Relaxed structures from a DFT study of these cases:
- (ethylcyclopentadienyl)(pyrrolyl)ruthenium adsorbed on a full inhibitor layer of butanethiol (bound by BuSH → C4H9S* + ½ H2; 5.7 per nm²) on bare Ru(0001)
- the reaction Ru(EtCp)(NC4H4) → C11H12NRu* + H* (by C-H scission; Ru(EtCp)(NC4H4) = (ethylcyclopentadienyl)(pyrrolyl)ruthenium) at a full inhibitor layer of butanethiol (bound by BuSH → C4H9S* + ½ H2; 5.7 per nm²) on bare Ru(0001)
- the reaction Ru(EtCp)(NC4H4) → Ru(EtCp)* + NC4H4* (Ru(EtCp)(NC4H4) = (ethylcyclopentadienyl)(pyrrolyl)ruthenium) at a full inhibitor layer of butanethiol (bound by BuSH → C4H9S* + ½ H2; 5.7 per nm²) on bare Ru(0001)
- the reaction [C4H9S]* + Ru(EtCp)(NC4H4) → EtCp* + [C4H9S]Ru(NC4H4) (Ru(EtCp)(NC4H4) = (ethylcyclopentadienyl)(pyrrolyl)ruthenium) at a full inhibitor layer of butanethiol (bound by BuSH → C4H9S* + ½ H2; 5.7 per nm²) on bare Ru(0001)
- (ethylcyclopentadienyl)(pyrrolyl)ruthenium adsorbed on a full inhibitor layer of butanethiol (bound by BuSH → C4H9S* + ½ H2; 5.7 per nm²), less one molecule per cell, on bare Ru(0001)
- the reaction Ru(EtCp)(NC4H4) → C11H12NRu* + H* (by C-H scission; Ru(EtCp)(NC4H4) = (ethylcyclopentadienyl)(pyrrolyl)ruthenium) at a full inhibitor layer of butanethiol (bound by BuSH → C4H9S* + ½ H2; 5.7 per nm²), less one molecule per cell, on bare Ru(0001)
- the reaction Ru(EtCp)(NC4H4) → Ru(EtCp)* + NC4H4* (Ru(EtCp)(NC4H4) = (ethylcyclopentadienyl)(pyrrolyl)ruthenium) at a full inhibitor layer of butanethiol (bound by BuSH → C4H9S* + ½ H2; 5.7 per nm²), less one molecule per cell, on bare Ru(0001)
- the reaction [C4H9S]* + Ru(EtCp)(NC4H4) → EtCp* + [C4H9S]Ru(NC4H4) (Ru(EtCp)(NC4H4) = (ethylcyclopentadienyl)(pyrrolyl)ruthenium) at a full inhibitor layer of butanethiol (bound by BuSH → C4H9S* + ½ H2; 5.7 per nm²), less one molecule per cell, on bare Ru(0001)

They can include metastable forms and reference structures, such as a clean host or a free molecule. Learned potentials proposed many of the starting structures, and made any amorphous part.

A slab (C43H85NRu101S8), relaxed in r2SCAN+rVV10 with the first 50 atoms held:
238
Lattice="13.485 0 0 -6.7425 11.6784 0 0 0 30" pbc="T T F"
Ru 0 1.557 6
Ru 2.697 1.557 6
Ru 5.394 1.557 6
Ru 8.091 1.557 6
Ru 10.788 1.557 6
Ru -1.349 3.893 6
Ru 1.348 3.893 6
Ru 4.045 3.893 6
Ru 6.742 3.893 6
Ru 9.439 3.893 6
Ru -2.697 6.229 6
Ru 0 6.229 6
Ru 2.697 6.229 6
Ru 5.394 6.229 6
Ru 8.091 6.229 6
Ru -4.046 8.564 6
Ru -1.349 8.564 6
Ru 1.348 8.564 6
Ru 4.045 8.564 6
Ru 6.742 8.564 6
Ru -5.394 10.9 6
Ru -2.697 10.9 6
Ru 0 10.9 6
Ru 2.697 10.9 6
Ru 5.394 10.9 6
Ru 1.348 0.779 8.126
Ru 4.045 0.779 8.126
Ru 6.742 0.779 8.126
Ru 9.439 0.779 8.126
Ru 12.136 0.779 8.126
Ru 0 3.114 8.126
Ru 2.697 3.114 8.126
Ru 5.394 3.114 8.126
Ru 8.091 3.114 8.126
Ru 10.788 3.114 8.126
Ru -1.349 5.45 8.126
Ru 1.348 5.45 8.126
Ru 4.045 5.45 8.126
Ru 6.742 5.45 8.126
Ru 9.439 5.45 8.126
Ru -2.697 7.786 8.126
Ru 0 7.786 8.126
Ru 2.697 7.786 8.126
Ru 5.394 7.786 8.126
Ru 8.091 7.786 8.126
Ru -4.046 10.121 8.126
Ru -1.349 10.121 8.126
Ru 1.348 10.121 8.126
Ru 4.045 10.121 8.126
Ru 6.742 10.121 8.126
Ru 5.388 1.549 10.248
Ru 8.089 1.544 10.219
Ru 10.787 1.558 10.23
Ru 9.448 3.887 10.247
Ru -2.697 6.226 10.228
Ru -0.004 6.22 10.229
Ru 5.401 6.242 10.239
Ru 8.078 6.233 10.244
Ru -4.046 8.566 10.238
Ru -1.334 8.559 10.224
Ru 4.053 8.565 10.232
Ru 0.005 10.906 10.243
Ru 2.7 10.897 10.229
Ru 0.014 1.562 10.271
Ru 2.684 1.567 10.27
Ru -1.351 3.889 10.251
Ru 1.355 3.881 10.269
Ru 4.039 3.889 10.256
Ru 6.729 3.895 10.252
Ru 2.692 6.231 10.262
Ru 1.359 8.555 10.25
Ru 6.734 8.571 10.269
Ru -5.387 10.914 10.267
Ru -2.707 10.899 10.265
Ru 5.401 10.905 10.253
Ru 4.067 0.763 12.327
Ru 6.755 0.781 12.305
Ru 9.419 0.767 12.275
Ru 12.1 0.779 12.303
Ru 5.394 3.1 12.314
Ru 8.067 3.119 12.284
Ru 10.777 3.103 12.316
Ru -1.344 5.44 12.303
Ru 4.054 5.439 12.298
Ru 6.782 5.436 12.316
Ru 9.437 5.447 12.294
Ru 1.348 5.496 12.298
Ru -2.663 7.742 12.271
Ru 0.01 7.813 12.299
Ru 2.707 7.773 12.334
Ru 5.43 7.77 12.341
Ru 8.101 7.771 12.313
Ru -4.041 10.105 12.318
Ru -1.352 10.102 12.294
Ru 1.344 10.116 12.315
Ru 4.046 10.105 12.297
Ru 6.755 10.153 12.325
Ru 1.344 0.726 12.408
Ru -0.028 3.169 12.372
Ru 2.703 3.165 12.398
H 1.352 2.305 13.34
S 5.457 1.338 14.132
S 10.631 1.506 14.066
S 8.063 4.571 14.12
S -3.948 8.145 14.078
S 4.071 8.598 14.05
S 0.064 9.303 14.099
S -0.357 4.66 14.219
C -5.608 11.358 14.207
S 3.68 4.334 14.281
H 5.654 11.326 14.646
H -3.535 10.843 14.919
C 6.65 11.005 14.906
C -4.601 10.775 15.071
H -2.5 4.351 15.31
H 3.033 6.347 15.412
H 1.482 7.907 15.385
H 2.641 11.653 15.407
H -3.588 6.285 15.544
C 9.766 0.973 15.638
H 6.243 4.04 15.562
C -1.47 4.18 15.635
H 6.635 5.763 15.625
H -0.204 7.484 15.622
C 0.495 8.321 15.604
H -0.181 11.471 15.569
C 5.717 0.457 15.749
H 8.917 1.657 15.728
H -1.321 3.106 15.745
H 1.018 3.216 15.653
C 7.061 4.757 15.67
H 1.841 5.082 15.702
C 2.909 5.295 15.676
C -3.899 7.315 15.725
C 4.025 9.13 15.831
H 4.479 10.117 15.84
H -1.918 11.523 15.904
H 3.387 2.076 15.956
N 6.853 10.23 16.033
H 8.545 7.313 16.061
H 2.964 9.23 16.067
C -5.271 10.076 16.122
Ru 1.144 0.458 16.348
H 5.754 8.014 16.402
C 1.294 2.598 16.493
H -2.961 9.112 16.483
H 11.63 0.466 16.568
H -1.971 7.698 16.604
C 2.57 1.984 16.657
H -1.192 6.011 16.718
C -2.998 8.043 16.715
C 10.702 0.981 16.828
H 6.868 1.948 16.788
C 4.751 8.214 16.792
H 1.096 10.033 16.75
C 5.955 1.364 16.941
H 8.352 3.559 16.918
C 7.875 4.546 16.931
C -1.105 4.938 16.897
H 4.228 7.262 16.868
C 0.474 9.139 16.879
H -4.856 9.503 16.93
H 10.984 2.013 17.037
H 5.142 2.088 17.039
H 3.784 3.84 16.981
C 3.618 4.916 16.971
H 8.689 5.273 16.962
H 4.615 5.36 16.983
H -0.053 4.758 17.136
H -0.538 9.5 17.08
C 0.454 2.155 17.554
H -0.57 2.428 17.726
C 2.517 1.166 17.832
H 1.987 7.944 17.787
H 2.74 11.184 17.814
H 10.495 4.904 17.942
C 10.107 0.361 18.094
C -1.964 4.568 18.105
H 1.798 5.06 18.111
H 6.444 5.645 18.075
C 0.997 8.321 18.054
H 5.377 9.815 18.052
H 7.02 0.017 18.246
C 6.06 0.539 18.227
H 3.319 0.553 18.214
H 11.447 3.483 18.2
H 6.268 3.915 18.214
C 7.011 4.716 18.176
C 2.862 5.282 18.247
H 0.371 7.43 18.182
C -3.456 7.85 18.159
H -4.523 8.093 18.242
C 4.863 8.858 18.173
H -1.44 11.425 18.197
H 8.54 1.843 18.34
C 1.194 1.255 18.383
H 2.929 6.357 18.433
H -3.378 6.795 18.428
H 3.861 9.075 18.559
H 4.173 11.626 18.702
H 6.635 7.797 18.832
C 9.312 1.349 18.931
H -2.756 9.754 18.903
H -1.603 8.437 19.103
C -2.663 8.692 19.143
H -5.741 10.239 19.082
C 5.615 7.996 19.176
H 9.97 2.127 19.327
H 3.23 3.448 19.328
H 5.123 7.032 19.328
H 1.787 9.928 19.282
C -1.409 5.131 19.406
H -1.297 6.216 19.357
C 1.089 9.091 19.365
C 5.88 1.349 19.503
H 4.901 1.833 19.523
C 3.378 4.522 19.463
C 7.804 4.764 19.475
H 8.47 5.631 19.494
C 0.677 0.623 19.636
H 13.07 0.582 19.573
H 6.633 2.132 19.596
H 8.42 3.872 19.606
H -0.423 4.708 19.615
H 4.446 4.695 19.618
H 0.124 9.504 19.663
H 8.821 0.866 19.779
C -5.51 10.911 19.912
H -4.426 10.937 20.037
H 5.686 8.489 20.148
H 1.442 8.447 20.173
H -3.006 8.548 20.169
H 7.139 4.841 20.339
H -2.061 4.903 20.252
H 5.958 0.71 20.387
H 2.855 4.823 20.374
H 0.909 1.282 20.483
H -5.937 10.492 20.825

A slab (C43H85NRu101S8), relaxed in r2SCAN+rVV10 with the first 50 atoms held:
238
Lattice="13.485 0 0 -6.7425 11.6784 0 0 0 30" pbc="T T F"
Ru 0 1.557 6
Ru 2.697 1.557 6
Ru 5.394 1.557 6
Ru 8.091 1.557 6
Ru 10.788 1.557 6
Ru -1.349 3.893 6
Ru 1.348 3.893 6
Ru 4.045 3.893 6
Ru 6.742 3.893 6
Ru 9.439 3.893 6
Ru -2.697 6.229 6
Ru 0 6.229 6
Ru 2.697 6.229 6
Ru 5.394 6.229 6
Ru 8.091 6.229 6
Ru -4.046 8.564 6
Ru -1.349 8.564 6
Ru 1.348 8.564 6
Ru 4.045 8.564 6
Ru 6.742 8.564 6
Ru -5.394 10.9 6
Ru -2.697 10.9 6
Ru 0 10.9 6
Ru 2.697 10.9 6
Ru 5.394 10.9 6
Ru 1.348 0.779 8.126
Ru 4.045 0.779 8.126
Ru 6.742 0.779 8.126
Ru 9.439 0.779 8.126
Ru 12.136 0.779 8.126
Ru 0 3.114 8.126
Ru 2.697 3.114 8.126
Ru 5.394 3.114 8.126
Ru 8.091 3.114 8.126
Ru 10.788 3.114 8.126
Ru -1.349 5.45 8.126
Ru 1.348 5.45 8.126
Ru 4.045 5.45 8.126
Ru 6.742 5.45 8.126
Ru 9.439 5.45 8.126
Ru -2.697 7.786 8.126
Ru 0 7.786 8.126
Ru 2.697 7.786 8.126
Ru 5.394 7.786 8.126
Ru 8.091 7.786 8.126
Ru -4.046 10.121 8.126
Ru -1.349 10.121 8.126
Ru 1.348 10.121 8.126
Ru 4.045 10.121 8.126
Ru 6.742 10.121 8.126
Ru 8.1 1.545 10.218
Ru 5.391 1.552 10.237
Ru 10.79 1.556 10.238
Ru -1.352 3.89 10.248
Ru 6.732 3.897 10.244
Ru 9.453 3.889 10.242
Ru -2.7 6.232 10.234
Ru -0.004 6.223 10.228
Ru 5.396 6.241 10.238
Ru 8.081 6.235 10.241
Ru -4.042 8.569 10.245
Ru -1.341 8.557 10.234
Ru 1.356 8.553 10.247
Ru 4.052 8.566 10.231
Ru 0.006 10.901 10.233
Ru 2.704 10.9 10.231
Ru 0.007 1.564 10.275
Ru 2.68 1.569 10.274
Ru 1.354 3.882 10.274
Ru 4.036 3.891 10.258
Ru 2.693 6.225 10.26
Ru 6.737 8.567 10.264
Ru -5.385 10.915 10.268
Ru -2.707 10.903 10.257
Ru 5.403 10.904 10.253
Ru 4.081 0.774 12.309
Ru 6.772 0.775 12.279
Ru 9.448 0.777 12.282
Ru 12.114 0.763 12.327
Ru 5.403 3.104 12.305
Ru 8.079 3.119 12.275
Ru 10.78 3.091 12.326
Ru -1.331 5.444 12.284
Ru 4.055 5.43 12.303
Ru 6.783 5.441 12.309
Ru 9.438 5.442 12.296
Ru 1.324 5.505 12.312
Ru -2.676 7.749 12.304
Ru 0.005 7.822 12.307
Ru 2.703 7.771 12.324
Ru 5.431 7.764 12.335
Ru 8.105 7.786 12.313
Ru -4.033 10.121 12.328
Ru -1.345 10.104 12.294
Ru 1.356 10.121 12.306
Ru 4.049 10.109 12.296
Ru 6.767 10.139 12.307
Ru 1.325 0.734 12.411
Ru -0.044 3.153 12.373
Ru 2.709 3.167 12.406
H 1.369 2.306 13.341
S 4.046 8.593 14.029
S 5.508 1.397 14.07
S 10.668 1.547 14.135
S 8.046 4.581 14.1
S -4 8.288 14.099
S 0.016 9.354 14.088
S -0.265 4.713 14.196
S 3.67 4.34 14.304
C -5.455 11.504 14.288
H 6.032 10.514 14.732
H 3.365 0.269 14.953
C 7.074 10.671 14.987
C -4.295 11.418 15.135
H 9.048 0.093 15.185
H -2.166 5.77 15.217
H 8.575 1.8 15.267
C 9.395 1.098 15.443
H 3.078 6.407 15.374
H 9.228 6.351 15.433
H -2.169 4.036 15.508
H 6.2 4.155 15.543
C -1.551 4.937 15.555
H 1.795 5.219 15.597
C 2.876 5.365 15.631
H -0.836 7.744 15.599
H 0.933 7.704 15.553
C 0.062 8.359 15.65
C 5.743 0.597 15.721
C 7.09 4.776 15.678
H 6.774 5.822 15.697
C 9.194 7.407 15.697
H -1.606 11.367 15.684
H 6.79 0.295 15.761
C 3.886 9.151 15.793
H 4.082 10.225 15.769
H 1.409 3.216 15.98
H 8.17 7.683 15.956
H 2.833 8.996 16.045
N 7.618 10.034 16.104
H -1.143 2.439 16.233
C -4.57 10.508 16.188
H 5.851 8.539 16.402
Ru 0.92 0.483 16.469
H -2.801 8.696 16.59
H 4.407 1.987 16.652
C 9.96 1.167 16.841
C 1.019 2.584 16.763
H 4.581 7.379 16.794
C -3.328 7.767 16.824
C 4.82 8.445 16.752
H 0.929 9.952 16.78
H 10.832 0.51 16.899
C 5.359 1.497 16.876
C -0.343 2.167 16.899
H 8.139 3.332 16.874
C 7.898 4.399 16.904
H 8.86 4.924 16.901
C -0.91 5.165 16.913
H -2.552 7.009 16.907
C 0.118 9.225 16.893
H 10.316 2.182 17.047
H 6.1 2.297 16.975
H 0.006 4.584 16.983
C 3.47 4.967 16.972
H 4.541 5.195 16.981
H -0.599 6.206 17.001
H -0.804 9.806 16.98
H -3.918 10.198 16.986
H 3.395 3.884 17.087
H 1.822 11.448 17.685
C 1.771 1.939 17.794
C 8.945 0.77 17.908
H 8.079 1.439 17.854
H 11.275 3.79 17.943
C -0.423 1.271 18.004
H 2.833 2.019 17.961
H 1.201 7.763 18.028
H -4.879 8.622 18.03
H 4.377 0.06 18.13
C -1.785 4.784 18.109
H 1.704 5.537 18.056
H 2.997 6.718 18.127
C 4.714 9.072 18.141
H 5.05 10.113 18.067
C 5.263 0.706 18.18
H 6.196 4.192 18.209
C 7.15 4.728 18.194
H -2.637 5.464 18.198
C 2.788 5.644 18.156
H 6.895 5.795 18.194
C -4.062 7.905 18.157
C 0.334 8.413 18.166
H 6.125 0.038 18.254
H -0.522 7.75 18.315
H 12.177 0.786 18.381
H 8.943 6.95 18.399
C 0.891 1.099 18.547
H 3.662 9.098 18.456
H 6.6 8.329 18.887
H -2.652 9.275 19.069
C 5.549 8.34 19.181
C 9.525 0.79 19.317
H 5.219 7.303 19.289
C -3.164 8.337 19.306
H 1.403 9.912 19.319
H 10.282 0.011 19.44
C 5.209 1.578 19.427
H 4.398 2.308 19.381
H -0.184 4.03 19.352
C 7.949 4.383 19.443
C -0.985 4.773 19.406
C 0.53 9.263 19.414
H 9.999 1.75 19.536
H 6.14 2.137 19.549
H 8.197 3.319 19.468
H 8.892 4.935 19.477
C 3.224 5.071 19.498
H -2.395 7.59 19.52
H 2.891 4.035 19.597
H 4.313 5.083 19.604
H -0.524 5.746 19.599
H -0.338 9.899 19.605
H -4.458 11.59 19.62
C 1.258 0.274 19.737
H -6.126 11.066 19.771
H 8.751 0.618 20.069
H -3.738 8.493 20.221
H 5.476 8.815 20.162
H 5.063 0.976 20.327
H -1.616 4.527 20.264
H 2.8 5.636 20.331
H 0.678 8.634 20.295
H 7.392 4.617 20.352
C 1.133 1.065 21.041
H 1.79 1.938 21.027
H 0.111 1.421 21.181
H 1.402 0.451 21.903

A slab (C32H72Ru100S8), relaxed in r2SCAN+rVV10 with the first 50 atoms held:
212
Lattice="13.485 0 0 -6.7425 11.6784 0 0 0 27.5" pbc="T T F"
Ru 0 1.557 6
Ru 2.697 1.557 6
Ru 5.394 1.557 6
Ru 8.091 1.557 6
Ru 10.788 1.557 6
Ru -1.349 3.893 6
Ru 1.348 3.893 6
Ru 4.045 3.893 6
Ru 6.742 3.893 6
Ru 9.439 3.893 6
Ru -2.697 6.229 6
Ru 0 6.229 6
Ru 2.697 6.229 6
Ru 5.394 6.229 6
Ru 8.091 6.229 6
Ru -4.046 8.564 6
Ru -1.349 8.564 6
Ru 1.348 8.564 6
Ru 4.045 8.564 6
Ru 6.742 8.564 6
Ru -5.394 10.9 6
Ru -2.697 10.9 6
Ru 0 10.9 6
Ru 2.697 10.9 6
Ru 5.394 10.9 6
Ru 1.348 0.779 8.126
Ru 4.045 0.779 8.126
Ru 6.742 0.779 8.126
Ru 9.439 0.779 8.126
Ru 12.136 0.779 8.126
Ru 0 3.114 8.126
Ru 2.697 3.114 8.126
Ru 5.394 3.114 8.126
Ru 8.091 3.114 8.126
Ru 10.788 3.114 8.126
Ru -1.349 5.45 8.126
Ru 1.348 5.45 8.126
Ru 4.045 5.45 8.126
Ru 6.742 5.45 8.126
Ru 9.439 5.45 8.126
Ru -2.697 7.786 8.126
Ru 0 7.786 8.126
Ru 2.697 7.786 8.126
Ru 5.394 7.786 8.126
Ru 8.091 7.786 8.126
Ru -4.046 10.121 8.126
Ru -1.349 10.121 8.126
Ru 1.348 10.121 8.126
Ru 4.045 10.121 8.126
Ru 6.742 10.121 8.126
Ru 8.098 1.547 10.231
Ru 5.389 1.555 10.247
Ru 10.792 1.557 10.229
Ru 9.454 3.889 10.249
Ru -2.698 6.237 10.24
Ru -0.004 6.222 10.236
Ru 5.395 6.236 10.231
Ru 8.083 6.232 10.24
Ru -4.044 8.571 10.232
Ru 4.054 8.567 10.235
Ru 6.743 8.563 10.248
Ru 0.009 10.903 10.248
Ru 2.703 10.905 10.231
Ru 0.01 1.55 10.264
Ru 2.679 1.559 10.256
Ru -1.351 3.887 10.251
Ru 1.36 3.888 10.263
Ru 4.044 3.888 10.261
Ru 6.73 3.896 10.252
Ru 2.696 6.229 10.27
Ru -1.35 8.554 10.254
Ru 1.358 8.557 10.259
Ru -5.387 10.912 10.261
Ru -2.701 10.903 10.259
Ru 5.397 10.903 10.258
Ru 1.351 0.777 12.312
Ru 4.035 0.768 12.32
Ru 6.785 0.764 12.306
Ru 9.442 0.765 12.298
Ru -0.001 3.124 12.335
Ru 5.399 3.096 12.328
Ru 8.083 3.129 12.292
Ru 10.79 3.109 12.32
Ru -1.329 5.442 12.296
Ru 4.052 5.428 12.311
Ru 9.448 5.449 12.306
Ru 1.328 5.486 12.317
Ru 6.777 5.452 12.31
Ru -2.682 7.763 12.323
Ru 0.008 7.818 12.319
Ru 2.707 7.769 12.332
Ru 5.435 7.772 12.33
Ru 8.084 7.802 12.312
Ru -1.348 10.114 12.297
Ru 1.345 10.114 12.323
Ru 4.053 10.104 12.307
Ru -4.055 10.168 12.348
Ru 6.754 10.157 12.285
Ru 12.182 0.741 12.353
Ru 2.689 3.132 12.365
S 10.756 1.519 14.039
S -4.072 8.564 14.017
S 5.429 1.358 14.063
S -0.158 4.637 14.148
S 8.069 4.639 14.077
S 4.138 8.592 14.053
S 0.1 9.29 14.132
S 3.661 4.236 14.262
H -2.118 4.067 15.404
H -1.842 5.815 15.4
H 1.698 8.111 15.447
H 9.644 0.016 15.504
H 5.128 10.151 15.545
C 9.965 1.05 15.641
C -1.364 4.844 15.559
H 1.809 4.936 15.648
H 3.074 6.176 15.558
H -1.544 11.264 15.625
C 4.998 0.657 15.721
H 9.068 1.676 15.692
H 6.452 4.027 15.688
C 7.266 4.754 15.732
C 2.884 5.108 15.696
C 0.677 8.433 15.672
C 4.465 9.303 15.735
H 3.919 0.809 15.815
H 6.826 5.754 15.781
H 0.056 7.539 15.772
C -4.507 8.364 15.797
H 8.617 7.335 15.881
H 8.142 9.049 15.968
H 3.499 9.685 16.081
H 5.994 7.919 16.318
H -2.494 8.002 16.439
H -3.022 9.668 16.638
H 11.793 0.648 16.694
H 6.84 1.186 16.699
C 5.064 8.33 16.727
C -3.348 8.626 16.735
H 1.079 10.287 16.691
C 10.873 1.225 16.839
H 8.682 3.505 16.759
H 9.053 5.216 16.834
C 5.76 1.291 16.867
H 11.177 2.274 16.926
H 5.545 2.363 16.897
C 8.228 4.496 16.874
C -0.684 4.754 16.908
H 4.388 7.481 16.88
C 0.597 9.321 16.896
H 3.368 3.476 16.996
H -0.166 3.791 17.003
C 3.5 4.565 16.976
H 4.582 4.744 16.963
H 0.09 5.527 16.976
H -0.453 9.54 17.114
H -2.213 5.877 17.916
H 2.313 8.501 17.894
H 6.039 9.85 17.897
H 11.057 4.147 18.017
H 3.15 11.402 18.013
C 10.173 0.778 18.117
C -1.67 4.936 18.058
C 1.251 8.667 18.111
C 5.335 9.026 18.061
C 5.377 0.653 18.201
H 9.23 1.33 18.219
H 6.702 3.851 18.232
C 7.515 4.582 18.22
C 2.91 5.163 18.249
H 3.025 6.252 18.233
H -4.078 7.287 18.25
C -3.731 8.326 18.182
H -1.11 11.269 18.166
H 4.288 0.702 18.323
H 1.834 4.97 18.276
H 7.038 5.563 18.309
H 0.819 7.67 18.261
H 4.407 9.489 18.419
H -4.587 8.949 18.467
H 6.825 7.647 18.814
H -1.704 7.972 18.867
C 5.875 8.085 19.128
C -2.584 8.554 19.156
H -2.295 9.606 19.17
H 1.489 10.503 19.246
H 11.955 0.401 19.29
H 7.146 1.297 19.281
H 8.931 3.376 19.339
H 5.177 7.266 19.317
C 11.023 0.968 19.364
C 6.058 1.298 19.401
C 8.433 4.347 19.411
C -0.993 4.931 19.421
C 1.106 9.489 19.386
H 11.286 2.02 19.501
H 5.741 2.335 19.526
H 3.424 3.508 19.549
C 3.562 4.592 19.501
H 4.638 4.786 19.506
H 9.213 5.111 19.465
H -0.281 5.757 19.51
H -0.437 4.003 19.58
H 0.059 9.573 19.682
H 6.046 8.607 20.072
H -1.718 5.029 20.232
H -2.854 8.266 20.174
H 1.652 9.037 20.216
H 10.499 0.635 20.262
H 5.826 0.767 20.326
H 7.878 4.366 20.351
H 3.14 5.021 20.412
